Relaxed crystal structures

Ni2TiO4 (Cmmm), relaxed in r2SCAN+U:
{"group": "Cmmm", "cell": {"a": 5.896, "b": 8.428, "c": 2.963}, "sites": [["Ni", "4f", 0.25, 0.25, 0.5], ["Ti", "2a", 0, 0, 0], ["O", "4i", 0, 0.2323, 0], ["O", "4h", 0.2185, 0, 0.5]]}

Ni2PtO4 (Cmmm), relaxed in r2SCAN+U:
{"group": "Cmmm", "cell": {"a": 5.873, "b": 8.53, "c": 3.045}, "sites": [["Ni", "4f", 0.25, 0.25, 0.5], ["Pt", "2a", 0, 0, 0], ["O", "4i", 0, 0.2362, 0], ["O", "4h", 0.2246, 0, 0.5]]}

Ni4RhTaO8 (Immm), relaxed in r2SCAN+U:
{"group": "Immm", "cell": {"a": 5.93, "b": 8.608, "c": 5.941}, "sites": [["Ni", "8k", 0.25, 0.25, 0.25], ["Rh", "2a", 0, 0, 0], ["Ta", "2c", 0.5, 0.5, 0], ["O", "4g", 0, 0.2359, 0], ["O", "4h", 0, 0.2332, 0.5], ["O", "8m", 0.2306, 0, 0.2578]]}

Ni2PtO4 (Cmmm), relaxed in HSE06:
{"group": "Cmmm", "cell": {"a": 5.89, "b": 8.524, "c": 3.032}, "sites": [["Ni", "4f", 0.25, 0.25, 0.5], ["Pt", "2a", 0, 0, 0], ["O", "4i", 0, 0.2343, 0], ["O", "4h", 0.2209, 0, 0.5]]}

Ni2PtO4 (Imma), relaxed in r2SCAN+U:
{"group": "Imma", "cell": {"a": 6.074, "b": 6.086, "c": 8.312}, "sites": [["Pt", "4a", 0, 0, 0], ["Ni", "4d", 0.25, 0.25, 0.75], ["Ni", "4e", 0, 0.25, 0.3679], ["O", "8h", 0, 0.9793, 0.243], ["O", "8i", 0.2191, 0.25, 1.0008]]}

Ni2PtO4 (P4122), relaxed in r2SCAN+U:
{"group": "P4_122", "cell": {"a": 6.071, "c": 8.31}, "sites": [["Pt", "4a", 0, 0.2525, 0], ["Ni", "4b", 0.5, 0.2594, 0], ["Ni", "4c", 0.2535, 0.2535, 0.375], ["O", "8d", 0.9761, 0.2478, 0.2431], ["O", "8d", 0.5229, 0.2401, 0.2458]]}

Ni2PtO4 (P2221), relaxed in r2SCAN+U:
{"group": "P222_1", "cell": {"a": 6.154, "b": 6.01, "c": 8.271}, "sites": [["Pt", "2c", 0, 0.2552, 0.25], ["Pt", "2a", 0.2525, 0, 0], ["Ni", "2d", 0.5, 0.2609, 0.25], ["Ni", "2b", 0.2601, 0.5, 0], ["Ni", "4e", 0.2525, 0.2518, 0.6188], ["O", "4e", 0.9727, 0.2492, 0.4939], ["O", "4e", 0.2467, 0.9752, 0.7557], ["O", "4e", 0.5249, 0.2411, 0.4964], ["O", "4e", 0.2411, 0.5207, 0.7517]]}
